Relaxed structures from a DFT study of interstitial Li at the I1 stacking fault on (0001) in ZnO (P63mc)

They can include metastable forms and reference structures, such as a clean host or a free molecule. Learned potentials proposed many of the starting structures, and made any amorphous part.

A guest at one site (LiO108Zn108, charge +1), relaxed in r2SCAN:
217
Lattice="9.7068 -5.6042 0 0 11.2085 0 -1.6178 0.934 23.4646" pbc="T T T"
Zn 4.854 -2.802 0.014
Zn 8.087 -2.8 0.01
Zn 0 0 0.015
Zn 3.238 0 0.015
Zn 6.473 0.001 0.014
Zn 1.619 2.804 0.015
Zn 4.858 2.805 0.011
Zn 8.091 2.802 0.014
Zn 0 5.605 0.014
Zn 3.238 5.604 0.014
Zn 6.472 5.606 0.014
Zn 1.619 8.403 0.011
O 4.855 -2.802 1.987
O 8.089 -2.801 1.985
O 0.001 0 1.988
O 3.238 0 1.989
O 6.473 0 1.987
O 1.619 2.803 1.988
O 4.855 2.804 1.985
O 8.091 2.803 1.987
O 0.001 5.605 1.987
O 3.237 5.604 1.987
O 6.472 5.605 1.987
O 1.618 8.406 1.985
Zn 6.473 -3.736 2.614
Zn 1.619 -0.934 2.613
Zn 4.855 -0.934 2.616
Zn 8.091 -0.934 2.614
Zn 0 1.869 2.613
Zn 3.237 1.869 2.612
Zn 6.472 1.869 2.611
Zn 1.618 4.671 2.614
Zn 4.855 4.671 2.616
Zn 8.09 4.671 2.614
Zn 0.002 7.473 2.616
Zn 3.237 7.473 2.611
O 6.474 -3.737 4.592
O 1.62 -0.932 4.592
O 4.855 -0.934 4.595
O 8.092 -0.934 4.592
O 0.001 1.869 4.591
O 3.236 1.868 4.592
O 6.473 1.869 4.589
O 1.618 4.67 4.592
O 4.855 4.671 4.595
O 8.09 4.673 4.592
O 0.001 7.473 4.595
O 3.237 7.473 4.589
Zn 4.855 -2.804 5.209
Zn 8.091 -2.802 5.213
Zn 0.002 0.001 5.211
Zn 3.237 0.001 5.214
Zn 6.475 0.002 5.209
Zn 1.619 2.802 5.211
Zn 4.854 2.8 5.209
Zn 8.089 2.804 5.209
Zn 0.001 5.605 5.215
Zn 3.235 5.606 5.209
Zn 6.473 5.605 5.215
Zn 1.621 8.409 5.209
O 8.092 -2.803 7.196
O 0.001 0.002 7.195
O 3.239 -0.001 7.199
O 6.479 0.002 7.192
O 1.617 2.802 7.195
O 4.853 2.796 7.192
O 8.086 2.808 7.192
O 0.001 5.607 7.2
O 3.23 5.606 7.192
O 6.47 5.604 7.2
O 1.624 8.412 7.192
O 4.857 8.4 7.192
Zn 6.475 -3.735 7.81
Zn 1.617 -0.931 7.81
Zn 4.863 -0.938 7.794
Zn 8.091 -0.936 7.81
Zn 0.001 1.868 7.813
Zn 3.234 1.869 7.81
Zn 6.472 1.869 7.81
Zn 1.618 4.668 7.81
Zn 4.846 4.666 7.794
Zn 8.092 4.673 7.81
Zn 0.001 7.482 7.794
Zn 3.237 7.473 7.81
O 6.482 -3.739 9.801
O 1.616 -0.924 9.801
O 4.876 -0.946 9.779
O 8.097 -0.94 9.801
O 0.001 1.869 9.801
O 3.227 1.866 9.801
O 6.472 1.869 9.798
O 1.611 4.664 9.801
O 4.832 4.658 9.779
O 8.092 4.68 9.801
O 0.001 7.498 9.779
O 3.237 7.473 9.798
Zn 8.094 -2.804 10.418
Zn 0.001 0.005 10.418
Zn 3.262 -0.014 10.365
Zn 6.48 -0.001 10.409
Zn 1.615 2.8 10.418
Zn 4.849 2.797 10.409
Zn 8.087 2.81 10.409
Zn 0.001 5.634 10.365
Zn 3.229 5.603 10.409
Zn 6.446 5.59 10.365
Zn 1.621 8.414 10.409
Zn 4.859 8.401 10.409
O 8.13 -2.826 12.439
O 0 0.047 12.439
O 3.312 -0.044 12.365
O 6.497 -0.012 12.4
O 1.578 2.779 12.439
O 4.831 2.786 12.4
O 8.087 2.831 12.4
O 3.211 5.592 12.4
O 6.395 5.56 12.365
O 0.001 5.692 12.365
O 1.62 8.435 12.4
O 4.877 8.391 12.4
Zn 1.74 0.864 12.922
Zn 0.001 3.877 12.922
Zn 7.968 6.468 12.922
Zn 6.487 -1.877 13.027
Zn 4.893 0.927 13.029
Zn 8.077 0.972 13.029
Zn 3.22 3.727 13.027
Zn 6.445 3.706 13.029
Zn 4.815 6.531 13.029
Zn 1.631 6.576 13.029
Zn 3.262 9.311 13.029
Zn 0.001 9.359 13.027
Li 0 1.868 14.244
O 8.169 -4.624 14.96
O 3.209 -1.851 15.005
O 6.439 -1.849 15.005
O 4.826 0.949 15.005
O 8.09 0.903 15.005
O 1.538 0.98 14.96
O 0 3.644 14.96
O 3.268 3.755 15.005
O 6.498 3.753 15.005
O 1.617 6.507 15.005
O 4.882 6.553 15.005
O 0 9.303 15.005
Zn 3.193 0.025 15.624
Zn 6.443 0.019 15.648
Zn 4.884 2.818 15.648
Zn 8.088 2.769 15.648
Zn 0 5.555 15.623
Zn 3.264 5.623 15.648
Zn 6.514 5.629 15.623
Zn 1.62 8.373 15.648
Zn 4.824 8.422 15.648
Zn 7.994 -2.747 15.724
Zn 1.714 2.857 15.724
Zn 0 11.098 15.724
O 4.849 -2.796 17.616
O 3.22 0.01 17.593
O 6.464 0.002 17.616
O 4.859 2.808 17.616
O 8.092 2.795 17.616
O 0.001 5.585 17.593
O 3.244 5.606 17.616
O 6.488 5.614 17.593
O 1.616 8.399 17.616
O 8.081 -2.797 17.654
O 1.627 2.807 17.654
O 0.001 11.199 17.654
Zn 3.228 -1.86 18.252
Zn 6.449 -1.855 18.284
Zn 1.622 0.932 18.288
Zn 4.843 0.938 18.252
Zn 8.092 0.923 18.252
Zn 0.001 3.741 18.288
Zn 3.259 3.75 18.284
Zn 6.48 3.744 18.252
Zn 1.616 6.528 18.252
Zn 4.865 6.542 18.252
Zn 8.086 6.536 18.288
Zn 0.001 9.314 18.284
O 8.09 -4.67 20.246
O 3.235 -1.865 20.221
O 6.469 -1.866 20.243
O 1.618 0.934 20.246
O 4.851 0.935 20.221
O 8.091 0.931 20.221
O 0.001 3.736 20.246
O 3.24 3.738 20.243
O 6.474 3.739 20.221
O 1.617 6.536 20.221
O 4.858 6.539 20.221
O 0.001 9.337 20.243
Zn 8.086 -2.8 20.882
Zn 3.241 -0.002 20.876
Zn 6.47 0.007 20.87
Zn 1.622 2.804 20.882
Zn 4.861 2.801 20.871
Zn 8.085 2.798 20.87
Zn 0.001 5.609 20.876
Zn 3.238 5.611 20.87
Zn 6.468 5.602 20.876
Zn 1.624 8.402 20.871
Zn 4.848 8.405 20.87
Zn 0.001 11.205 20.882
O 4.853 -2.802 22.84
O 8.089 -2.801 22.85
O 3.238 0 22.844
O 6.472 0.003 22.84
O 4.857 2.802 22.841
O 8.089 2.801 22.84
O 0.001 5.606 22.844
O 3.237 5.607 22.84
O 6.471 5.604 22.845
O 1.621 8.405 22.841
O 0.001 -0.001 22.85
O 1.62 2.803 22.85

A guest at one site (LiO108Zn108, charge +1), relaxed in r2SCAN:
217
Lattice="9.7068 -5.6042 0 0 11.2085 0 -1.6178 0.934 23.4646" pbc="T T T"
Zn 0 0.001 0.004
Zn 3.236 0 0.003
Zn 1.618 2.803 0.004
O 8.098 -2.807 1.985
O 3.242 -0.003 2.002
O 6.486 0 1.96
O 1.618 2.811 2.002
O 4.844 2.798 1.984
O 8.081 2.79 1.96
O -0.008 5.618 1.96
O 3.243 5.618 1.96
O 6.456 5.605 1.96
O 1.618 8.417 1.984
O 4.861 8.394 1.96
O -0.007 11.205 2.002
Zn 4.883 -0.95 2.544
Zn 1.618 4.705 2.545
Zn 8.059 4.654 2.545
Zn 1.618 -0.932 2.604
Zn 8.097 -0.934 2.585
Zn 0.001 1.868 2.604
Zn 3.234 1.868 2.604
Zn 6.467 1.862 2.585
Zn 4.845 4.67 2.585
Zn -0.004 7.48 2.585
Zn 3.239 7.48 2.585
Zn 6.475 7.466 2.585
O 4.931 -0.978 4.538
O 8.011 4.626 4.539
O 1.618 4.761 4.539
O 1.618 -0.886 4.617
O 8.116 -0.945 4.572
O 0.04 1.846 4.617
O 3.195 1.845 4.617
O 6.448 1.851 4.572
O 4.826 4.659 4.572
O -0.003 7.502 4.572
O 3.239 7.502 4.572
O 6.495 7.455 4.572
Zn 3.358 -0.07 5.094
Zn 1.618 2.944 5.094
Zn -0.122 11.139 5.093
Zn 8.103 -2.81 5.198
Zn 6.511 -0.008 5.202
Zn 4.839 2.795 5.198
Zn 8.062 2.773 5.202
Zn -0.013 5.644 5.202
Zn 3.248 5.644 5.202
Zn 6.431 5.597 5.202
Zn 1.618 8.424 5.198
Zn 4.881 8.377 5.202
Li 1.618 0.934 6.416
O 0.08 0.047 7.134
O 3.156 0.047 7.134
O 1.618 2.71 7.133
O 4.827 -2.785 7.178
O 8.056 -2.783 7.177
O 6.443 0.016 7.178
O 4.886 2.822 7.177
O 8.116 2.819 7.178
O 0.001 5.574 7.178
O 3.235 5.574 7.178
O 6.499 5.62 7.178
O 1.618 8.369 7.177
Zn 4.81 -0.908 7.796
Zn 8.061 -0.915 7.821
Zn 6.501 1.884 7.821
Zn 1.618 4.621 7.796
Zn 4.882 4.689 7.821
Zn 8.132 4.696 7.796
Zn -0.002 7.44 7.821
Zn 3.237 7.44 7.821
Zn 6.441 7.488 7.821
Zn -0.096 1.924 7.897
Zn 3.331 1.924 7.897
Zn 1.618 10.165 7.897
O 6.466 -3.729 9.788
O 4.836 -0.923 9.766
O 8.081 -0.932 9.788
O -0.009 1.874 9.827
O 3.245 1.874 9.827
O 6.477 1.876 9.788
O 1.618 4.651 9.766
O 4.862 4.672 9.788
O 8.106 4.681 9.766
O 0.003 7.465 9.788
O 3.233 7.465 9.789
O 1.618 10.265 9.827
Zn 4.844 -2.793 10.426
Zn 6.46 0.005 10.426
Zn 8.098 2.811 10.426
Zn 0.003 5.593 10.425
Zn 3.233 5.593 10.426
Zn 6.483 5.609 10.425
Zn 8.065 -2.787 10.459
Zn 3.239 -0.001 10.463
Zn 1.618 2.806 10.462
Zn 4.877 2.817 10.46
Zn 1.618 8.379 10.46
Zn -0.003 11.208 10.462
O 4.85 -2.798 12.399
O 8.084 -2.799 12.423
O 0 0.001 12.425
O 3.236 0.001 12.425
O 6.467 0.002 12.399
O 1.618 2.803 12.425
O 4.858 2.805 12.424
O 8.092 2.806 12.399
O 0.001 5.601 12.399
O 3.234 5.601 12.399
O 6.475 5.606 12.399
O 1.618 8.402 12.424
Zn 8.089 0.935 13.038
Zn 4.853 6.539 13.038
Zn 8.085 -4.668 13.058
Zn 6.463 -1.863 13.053
Zn 1.618 0.935 13.066
Zn 4.857 0.936 13.059
Zn -0.003 3.74 13.058
Zn 3.239 3.739 13.059
Zn 6.48 3.742 13.053
Zn 1.618 6.529 13.053
Zn -0.001 9.337 13.059
Zn 3.237 9.337 13.059
O 8.088 -4.669 15.026
O 3.236 -1.868 15.027
O 6.469 -1.867 15.022
O 1.618 0.935 15.032
O 4.854 0.935 15.027
O 8.089 0.935 15.011
O -0.001 3.738 15.026
O 3.236 3.737 15.027
O 6.473 3.738 15.022
O 1.618 6.536 15.022
O 4.853 6.539 15.011
O -0.001 9.34 15.027
Zn 8.088 -2.801 15.657
Zn -0.002 0 15.661
Zn 3.237 0 15.661
Zn 6.474 0.001 15.656
Zn 1.617 2.804 15.661
Zn 4.855 2.804 15.657
Zn 8.088 2.8 15.656
Zn -0.003 5.606 15.657
Zn 3.238 5.607 15.656
Zn 6.469 5.606 15.657
Zn 1.618 8.405 15.657
Zn 4.854 8.404 15.656
O 4.854 -2.803 17.63
O 8.09 -2.802 17.631
O -0.001 0.002 17.634
O 3.235 0.001 17.635
O 6.472 0.001 17.63
O 1.616 2.803 17.634
O 4.854 2.803 17.632
O 8.089 2.802 17.63
O -0.001 5.604 17.63
O 3.236 5.606 17.63
O 6.472 5.606 17.63
O 1.618 8.406 17.632
Zn 8.089 -4.669 18.262
Zn 3.236 -1.868 18.257
Zn 6.473 -1.868 18.256
Zn 1.617 0.935 18.263
Zn 4.854 0.935 18.257
Zn 8.09 0.934 18.259
Zn -0.001 3.736 18.262
Zn 3.234 3.736 18.256
Zn 6.472 3.738 18.257
Zn 1.617 6.538 18.257
Zn 4.854 6.538 18.259
Zn 0 9.342 18.256
O 8.09 -4.669 20.241
O 3.237 -1.866 20.236
O 6.476 -1.87 20.235
O 1.616 0.935 20.242
O 4.853 0.933 20.236
O 8.091 0.935 20.237
O 0 3.735 20.241
O 3.231 3.734 20.235
O 6.47 3.738 20.236
O 1.616 6.539 20.236
O 4.854 6.537 20.237
O 0 9.346 20.235
Zn 4.851 2.803 20.85
Zn 1.616 8.409 20.85
Zn 4.856 -2.801 20.85
Zn 8.09 -2.802 20.866
Zn 0 0.002 20.866
Zn 3.234 0.001 20.858
Zn 6.472 -0.002 20.85
Zn 1.616 2.802 20.866
Zn 8.091 2.805 20.85
Zn 0 5.603 20.86
Zn 3.234 5.602 20.85
Zn 6.473 5.606 20.86
O 4.859 -2.8 22.833
O 3.233 0.002 22.844
O 6.473 -0.005 22.833
O 4.848 2.804 22.832
O 8.093 2.807 22.833
O 0 5.601 22.845
O 3.234 5.6 22.833
O 6.474 5.607 22.845
O 1.614 8.411 22.832
O 8.093 -2.804 22.852
O 0 0.005 22.852
O 1.614 2.801 22.852
Zn 4.859 0.936 23.439
Zn 8.085 0.939 23.44
Zn 6.469 3.731 23.44
Zn 1.622 6.543 23.44
Zn 4.848 6.54 23.44
Zn 3.237 9.336 23.439
Zn 6.473 -1.868 23.459
Zn 3.234 3.736 23.459
Zn 0 9.343 23.459

A guest at one site (LiO108Zn108, charge +1), relaxed in r2SCAN:
217
Lattice="9.7068 -5.6042 0 0 11.2085 0 -1.6178 0.934 23.4646" pbc="T T T"
Zn 4.858 -2.803 -0.001
Zn 8.093 -2.803 0.005
Zn 0.003 0 0.003
Zn 3.239 0 0.001
Zn 6.476 -0.002 -0.001
Zn 1.62 2.802 0.003
Zn 4.856 2.801 -0.001
Zn 8.092 2.803 -0.001
Zn 0.004 5.602 0.003
Zn 3.238 5.603 -0.001
Zn 6.476 5.604 0.003
Zn 1.621 8.407 -0.001
O 4.86 -2.805 1.977
O 8.095 -2.804 1.983
O 0.003 0.002 1.982
O 3.237 0 1.98
O 6.478 -0.002 1.977
O 1.618 2.8 1.982
O 4.854 2.799 1.977
O 8.092 2.805 1.976
O 0.003 5.601 1.981
O 3.236 5.602 1.976
O 6.477 5.605 1.981
O 1.622 8.409 1.977
Zn 6.477 -3.736 2.603
Zn 1.619 -0.933 2.601
Zn 4.857 -0.935 2.589
Zn 8.093 -0.938 2.603
Zn 0.004 1.867 2.611
Zn 3.236 1.868 2.601
Zn 6.475 1.867 2.59
Zn 1.621 4.667 2.603
Zn 4.856 4.669 2.59
Zn 8.095 4.671 2.603
Zn 0.003 7.472 2.59
Zn 3.239 7.471 2.59
O 6.48 -3.734 4.587
O 1.616 -0.933 4.586
O 4.857 -0.935 4.571
O 8.092 -0.941 4.587
O 0.004 1.867 4.597
O 3.235 1.871 4.586
O 6.475 1.867 4.572
O 1.622 4.663 4.587
O 4.857 4.669 4.571
O 8.098 4.672 4.587
O 0.004 7.472 4.571
O 3.24 7.471 4.572
Zn 4.854 -2.801 5.186
Zn 8.095 -2.804 5.214
Zn 0.004 0.002 5.214
Zn 3.242 -0.002 5.183
Zn 6.472 0.001 5.186
Zn 1.62 2.8 5.214
Zn 4.86 2.803 5.185
Zn 8.093 2.798 5.186
Zn 0.004 5.607 5.184
Zn 3.243 5.605 5.186
Zn 6.472 5.602 5.184
Zn 1.621 8.402 5.185
O 4.852 -2.801 7.171
O 8.099 -2.806 7.213
O 0.004 0.005 7.212
O 3.248 -0.006 7.17
O 6.471 0.002 7.171
O 1.617 2.798 7.212
O 4.863 2.803 7.17
O 8.093 2.795 7.171
O 0.004 5.612 7.17
O 3.245 5.606 7.171
O 6.467 5.598 7.17
O 1.623 8.399 7.17
Zn 1.638 -0.946 7.769
Zn 4.863 -0.938 7.792
Zn 8.092 -0.916 7.769
Zn 0.004 1.867 7.833
Zn 3.257 1.858 7.769
Zn 6.475 1.867 7.79
Zn 1.623 4.688 7.769
Zn 4.852 4.666 7.792
Zn 8.077 4.659 7.769
Zn 0.004 7.478 7.792
Zn 3.24 7.471 7.79
Zn 6.459 7.462 7.769
O 1.652 -0.952 9.762
O 4.871 -0.943 9.777
O 8.095 -0.902 9.762
O 3.27 1.849 9.762
O 6.477 1.866 9.776
O 1.622 4.702 9.762
O 4.846 4.661 9.778
O 8.065 4.653 9.762
O 0.005 7.485 9.778
O 3.241 7.47 9.776
O 6.448 7.453 9.762
O 0.006 1.866 9.867
Zn 7.994 -2.746 10.309
Zn 1.724 2.858 10.31
Zn 0.005 11.091 10.31
Zn 3.257 -0.011 10.4
Zn 6.468 0.011 10.408
Zn 4.874 2.801 10.408
Zn 8.087 2.787 10.408
Zn 0.005 5.621 10.4
Zn 3.249 5.615 10.408
Zn 6.46 5.593 10.4
Zn 1.63 8.391 10.408
Zn 4.844 8.405 10.408
Li 0.005 1.867 11.737
O 8.174 -2.85 12.361
O 4.891 -2.823 12.391
O 3.281 -0.025 12.384
O 6.509 -0.02 12.391
O 0.005 0.091 12.361
O 1.543 2.754 12.362
O 4.826 2.781 12.391
O 8.094 2.838 12.391
O 0.005 5.649 12.384
O 3.208 5.584 12.391
O 6.436 5.579 12.384
O 1.624 8.442 12.391
Zn 6.52 -1.895 13.012
Zn 4.895 0.914 13.033
Zn 8.092 0.973 13.033
Zn 3.198 3.709 13.013
Zn 6.442 3.712 13.034
Zn 4.822 6.518 13.033
Zn 1.625 6.578 13.034
Zn 3.275 9.316 13.033
Zn 0.005 9.388 13.013
Zn 1.736 0.867 13.12
Zn 0.005 3.865 13.12
Zn 7.981 6.471 13.12
O 3.249 -1.871 15.002
O 6.492 -1.879 14.982
O 1.633 0.926 15.047
O 4.864 0.925 15.002
O 8.097 0.941 15.002
O 0.005 3.748 15.047
O 3.224 3.725 14.983
O 6.467 3.733 15.002
O 1.619 6.546 15.002
O 4.852 6.53 15.002
O 8.082 6.53 15.047
O 0.005 9.357 14.983
Zn 4.869 -2.808 15.639
Zn 6.485 -0.009 15.639
Zn 4.847 2.796 15.64
Zn 8.095 2.813 15.64
Zn 3.23 5.595 15.64
Zn 1.621 8.417 15.64
Zn 8.09 -2.801 15.675
Zn 3.267 -0.017 15.675
Zn 1.626 2.803 15.676
Zn 0.005 5.634 15.675
Zn 6.449 5.587 15.675
Zn 0.005 11.202 15.676
O 4.861 -2.804 17.608
O 8.093 -2.803 17.633
O 0.004 -0.001 17.634
O 3.244 -0.004 17.633
O 6.478 -0.004 17.608
O 1.622 2.801 17.634
O 4.854 2.8 17.609
O 8.094 2.804 17.609
O 0.004 5.608 17.633
O 3.237 5.6 17.609
O 6.471 5.601 17.633
O 1.621 8.408 17.609
Zn 6.471 -1.867 18.263
Zn 1.625 0.931 18.27
Zn 4.865 0.935 18.259
Zn 8.088 0.938 18.259
Zn 0.004 3.739 18.27
Zn 3.244 3.737 18.264
Zn 6.474 3.728 18.259
Zn 1.627 6.542 18.259
Zn 4.85 6.539 18.259
Zn 8.09 6.535 18.27
Zn 0.004 9.335 18.264
Zn 3.242 9.332 18.259
O 8.092 -4.671 20.237
O 3.24 -1.871 20.229
O 6.474 -1.869 20.231
O 1.622 0.933 20.238
O 4.859 0.933 20.229
O 8.091 0.935 20.228
O 0.003 3.736 20.237
O 3.24 3.736 20.232
O 6.474 3.733 20.228
O 1.623 6.539 20.228
O 4.855 6.538 20.228
O 0.003 9.338 20.232
Zn 4.858 -2.804 20.866
Zn 8.092 -2.802 20.868
Zn 0.003 -0.002 20.867
Zn 3.242 -0.003 20.863
Zn 6.476 -0.001 20.866
Zn 1.622 2.802 20.867
Zn 4.857 2.8 20.865
Zn 8.092 2.801 20.867
Zn 0.003 5.606 20.863
Zn 3.239 5.604 20.867
Zn 6.472 5.602 20.863
Zn 1.622 8.406 20.865
O 4.859 -2.803 22.839
O 8.092 -2.803 22.84
O 0.002 0 22.84
O 3.239 -0.001 22.838
O 6.476 -0.002 22.839
O 1.62 2.802 22.84
O 4.857 2.801 22.838
O 8.092 2.8 22.84
O 0.003 5.603 22.837
O 3.24 5.604 22.84
O 6.474 5.604 22.837
O 1.622 8.406 22.838
